Relaxed structures: Fd-3m La2Zr2O7(110) on Cc Cu2GeSe3(010)

1 cell of La2Zr2O7(110) on 2 of Cu2GeSe3(010), with [1-10] along [101]; the film is strained by +3.2% and +2.2% in the plane and −1.7% along its normal. The learned potential PET-MAD placed the film on the substrate, for up to three pairs of terminations. DFT then relaxed up to 6 Å on each side of the interface, with the rest of the substrate held and the rest of the film rigid, and the same atoms of each slab alone.

The interface (32 Cu, 16 Ge, 20 La, 70 O, 48 Se and 20 Zr atoms), relaxed in r2SCAN+rVV10:
206
Lattice="-4.5255 6.4211 0 -8.9833 -6.4211 0 0 0 56" pbc="T T F"
Se -9.167 0.842 6.717
Se -2.412 0.841 6.717
Se -6.918 -2.438 6.812
Se -4.689 3.983 6.812
Ge -4.931 -3.416 7.482
Ge -2.702 3.005 7.482
Cu -7.264 -0.235 7.609
Cu -0.509 -0.234 7.609
Cu -10.108 0.118 8.811
Cu -3.354 0.118 8.811
Cu -7.948 -3.128 8.888
Se -10.214 -2.309 8.92
Se -3.46 -2.309 8.92
Cu -5.719 3.293 8.888
Se -7.903 -5.548 8.956
Se -5.674 0.874 8.956
Cu -4.514 -3.216 10.883
Se -6.797 -2.346 10.881
Ge -6.862 0.155 10.857
Ge -0.108 0.155 10.857
Se -9.137 0.816 10.897
Se -2.382 0.816 10.897
Cu -2.285 3.204 10.883
Se -4.568 4.075 10.881
Se -7.89 -5.561 12.886
Ge -7.999 -3.069 12.911
Se -10.265 -2.385 12.885
Se -3.511 -2.385 12.885
Cu -10.145 0 12.894
Cu -3.391 0 12.894
Se -5.661 0.86 12.886
Ge -5.77 3.352 12.911
Se -6.814 -2.346 14.828
Cu -6.842 0.034 14.8
Cu -0.087 0.034 14.8
Se -9.077 0.865 14.84
Se -2.323 0.865 14.84
Se -4.586 4.075 14.828
Cu -4.579 -3.177 14.868
Cu -2.35 3.244 14.868
Se -8.003 -5.595 16.784
Cu -7.882 -3.21 16.774
Se -10.152 -2.351 16.782
Se -3.398 -2.351 16.782
Ge -10.262 0.141 16.758
Ge -3.507 0.141 16.758
Se -5.774 0.826 16.784
Cu -5.654 3.211 16.774
Ge -4.622 -3.069 18.802
Se -6.888 -2.385 18.776
Cu -6.768 0 18.786
Cu -0.014 0 18.786
Se -9.038 0.86 18.777
Se -2.284 0.86 18.777
Ge -2.393 3.352 18.802
Se -4.659 4.036 18.776
Se -7.929 -5.556 20.732
Se -10.192 -2.346 20.72
Se -3.437 -2.346 20.72
Cu -10.219 0.034 20.692
Cu -3.464 0.034 20.692
Se -5.7 0.865 20.732
Cu -7.956 -3.177 20.759
Cu -5.727 3.244 20.759
Ge -6.884 0.141 22.649
Ge -0.13 0.141 22.649
Cu -4.505 -3.21 22.666
Se -6.775 -2.351 22.674
Se -9.151 0.826 22.675
Se -2.397 0.826 22.675
Cu -2.276 3.211 22.666
Se -4.546 4.07 22.674
Se -3.489 -2.355 24.62
Se -7.907 -5.576 24.669
Ge -7.992 -3.047 24.715
Se -10.29 -2.398 24.668
Cu -10.17 -0.028 24.663
Cu -3.412 0.027 24.688
Se -5.682 0.849 24.696
Ge -5.765 3.328 24.709
Se -6.678 -2.246 26.539
Cu -0.197 -0.048 26.495
Cu -4.506 -3.217 26.585
Se -9.108 0.862 26.587
Cu -6.867 0.137 26.739
Se -2.402 0.84 26.669
Cu -2.367 3.243 26.686
Se -4.624 4.016 26.666
Cu -8.153 -3.387 27.935
Se -7.988 -5.641 28.356
Se -10.058 -2.171 28.405
Ge -3.59 -0.152 28.528
Cu -5.873 3.219 28.601
Se -3.657 -2.512 28.659
Ge -10.114 0.278 28.752
Se -5.762 0.782 28.756
O -2.692 0.327 30
O -5.177 3.989 30.277
La -2.825 3.123 30.54
Zr -0.618 -0.327 30.569
O -12.189 -0.822 30.994
O -9.585 -4.713 31.05
O -10.351 -2.353 32.331
O -3.961 2.158 32.332
La -6.326 2.885 32.295
O -1.388 -0.734 32.353
La -4.147 -0.28 32.372
O -6.442 0.442 32.388
O -6.885 -4.713 32.49
Zr -8.665 -3.654 32.499
O -3.876 -2.559 32.491
Zr -10.951 -0.297 32.515
O -7.613 -2.339 33.755
O -9.427 0.253 33.786
O -9.537 -4.562 34.013
O -12.141 -0.839 33.99
La -5.174 -3.5 34.076
Zr -7.361 -0.227 34.107
Zr -0.756 -0.334 34.284
La -3.006 2.883 34.278
O -2.725 0.241 34.546
O -5.388 4.036 34.53
O -5.37 -0.79 34.557
O -7.237 1.838 34.581
O -8.924 -6.161 36.095
O -6.307 -4.302 36.096
La -8.543 -3.479 36.096
O -10.778 -2.656 36.096
O -3.64 -2.392 36.098
O -8.16 -0.803 36.096
La -10.806 -0.27 36.095
Zr -4.05 -0.269 36.096
O -4.462 1.85 36.095
Zr -6.315 2.94 36.096
O -5.384 -0.785 37.645
O -2.718 0.244 37.648
O -7.23 1.843 37.649
O -5.393 4.04 37.644
La -5.165 -3.48 37.97
Zr -7.427 -0.27 37.971
Zr -0.674 -0.269 37.97
La -2.938 2.941 37.969
O -9.46 -4.578 38.292
O -7.625 -2.379 38.297
O -12.139 -0.783 38.296
O -9.472 0.246 38.295
O -6.691 -4.571 39.844
Zr -8.544 -3.481 39.845
O -4.024 -2.656 39.845
O -10.394 -2.392 39.847
O -1.406 -0.803 39.845
Zr -10.805 -0.27 39.845
La -4.052 -0.27 39.844
O -6.695 0.26 39.844
O -4.078 2.119 39.846
La -6.314 2.942 39.845
O -9.459 -4.579 41.398
O -7.622 -2.381 41.393
O -12.139 -0.785 41.394
O -9.473 0.244 41.398
La -5.167 -3.48 41.718
Zr -7.428 -0.269 41.719
Zr -0.672 -0.27 41.72
La -2.937 2.941 41.719
O -5.384 -0.783 42.045
O -2.717 0.246 42.044
O -7.231 1.843 42.041
O -5.396 4.042 42.046
O -8.924 -6.161 43.593
O -6.307 -4.302 43.595
La -8.543 -3.479 43.594
O -10.778 -2.656 43.594
O -3.64 -2.392 43.596
O -8.16 -0.803 43.594
La -10.806 -0.27 43.593
Zr -4.05 -0.269 43.594
O -4.462 1.85 43.593
Zr -6.315 2.94 43.594
O -5.384 -0.774 45.11
O -2.718 0.277 45.127
O -7.227 1.835 45.11
O -5.364 4.036 45.122
Zr -0.757 -0.33 45.356
La -3.021 2.881 45.373
Zr -7.339 -0.208 45.639
O -9.531 -4.577 45.702
La -5.171 -3.486 45.656
O -12.16 -0.842 45.708
O -7.621 -2.326 46.008
O -9.419 0.214 46
O -6.884 -4.718 47.203
Zr -8.655 -3.678 47.222
O -3.872 -2.553 47.234
Zr -11.021 -0.318 47.228
O -1.383 -0.777 47.254
O -10.387 -2.387 47.427
La -4.039 -0.24 47.395
O -6.401 0.462 47.358
O -3.894 2.255 47.376
La -6.282 2.953 47.402
O -9.424 -4.622 48.839
O -12.161 -0.724 48.849
Zr -0.808 -0.368 49.065
La -2.787 3.035 49.126
O -2.703 0.387 49.367
O -5.256 4.011 49.365

The strained slab of Fd-3m La2Zr2O7(110) alone (20 La, 70 O and 20 Zr atoms), relaxed in r2SCAN+rVV10:
110
Lattice="-4.5255 6.4211 0 -8.9833 -6.4211 0 0 0 33.6" pbc="T T F"
O -2.71 0.252 7.271
O -5.166 4.01 7.316
La -2.937 3.268 7.523
Zr -0.841 -0.325 7.593
O -9.376 -4.676 7.841
O -12.1 -0.734 7.801
O -10.37 -2.357 9.239
La -4.021 -0.229 9.253
O -6.393 0.478 9.314
O -3.92 2.259 9.286
La -6.293 2.924 9.319
Zr -8.661 -3.659 9.429
O -3.877 -2.548 9.403
O -1.372 -0.765 9.409
Zr -10.989 -0.276 9.448
O -6.865 -4.687 9.476
O -7.607 -2.314 10.662
O -9.403 0.237 10.679
O -12.147 -0.828 10.944
O -9.531 -4.557 10.953
La -5.182 -3.441 11.019
Zr -7.33 -0.204 11.034
Zr -0.739 -0.316 11.301
La -2.986 2.887 11.266
O -5.37 -0.78 11.547
O -2.706 0.283 11.532
O -7.213 1.859 11.536
O -5.362 4.05 11.533
O -8.908 -6.143 13.067
O -6.291 -4.285 13.069
La -8.527 -3.461 13.068
O -10.762 -2.639 13.068
O -3.624 -2.374 13.07
O -8.144 -0.786 13.068
La -10.79 -0.252 13.067
Zr -4.035 -0.252 13.068
O -4.446 1.868 13.067
Zr -6.299 2.958 13.068
O -5.368 -0.767 14.617
O -2.703 0.262 14.621
O -7.215 1.86 14.621
O -5.378 4.058 14.617
La -5.15 -3.462 14.943
Zr -7.411 -0.252 14.943
Zr -0.658 -0.251 14.942
La -2.923 2.958 14.941
O -9.444 -4.561 15.264
O -7.609 -2.361 15.269
O -12.123 -0.766 15.268
O -9.456 0.263 15.267
O -6.675 -4.553 16.817
Zr -8.528 -3.463 16.817
O -4.008 -2.639 16.817
O -10.379 -2.374 16.819
O -1.39 -0.786 16.817
Zr -10.789 -0.252 16.817
La -4.036 -0.252 16.816
O -6.679 0.278 16.817
O -4.062 2.137 16.818
La -6.298 2.96 16.817
O -9.444 -4.561 18.37
O -7.606 -2.363 18.366
O -12.123 -0.767 18.366
O -9.457 0.262 18.37
La -5.152 -3.463 18.69
Zr -7.413 -0.251 18.692
Zr -0.657 -0.252 18.692
La -2.921 2.959 18.692
O -5.368 -0.766 19.017
O -2.701 0.263 19.016
O -7.215 1.86 19.014
O -5.38 4.06 19.018
O -8.908 -6.143 20.566
O -6.291 -4.285 20.567
La -8.527 -3.461 20.566
O -10.762 -2.639 20.566
O -3.624 -2.374 20.568
O -8.144 -0.786 20.566
La -10.79 -0.252 20.566
Zr -4.035 -0.252 20.566
O -4.446 1.868 20.566
Zr -6.299 2.958 20.567
O -5.368 -0.756 22.082
O -2.703 0.295 22.099
O -7.211 1.852 22.082
O -5.348 4.054 22.094
Zr -0.741 -0.312 22.328
La -3.005 2.899 22.345
La -5.155 -3.469 22.628
Zr -7.324 -0.19 22.611
O -9.515 -4.559 22.674
O -12.144 -0.824 22.68
O -7.606 -2.308 22.98
O -9.403 0.231 22.972
O -6.869 -4.7 24.176
Zr -8.64 -3.66 24.195
O -3.857 -2.535 24.206
O -1.367 -0.759 24.227
Zr -11.006 -0.3 24.2
O -6.385 0.48 24.33
O -3.878 2.272 24.348
O -10.371 -2.369 24.399
La -4.024 -0.222 24.368
La -6.267 2.971 24.374
O -9.408 -4.605 25.811
O -12.145 -0.706 25.821
Zr -0.792 -0.35 26.037
La -2.771 3.053 26.098
O -2.688 0.405 26.339
O -5.24 4.028 26.337
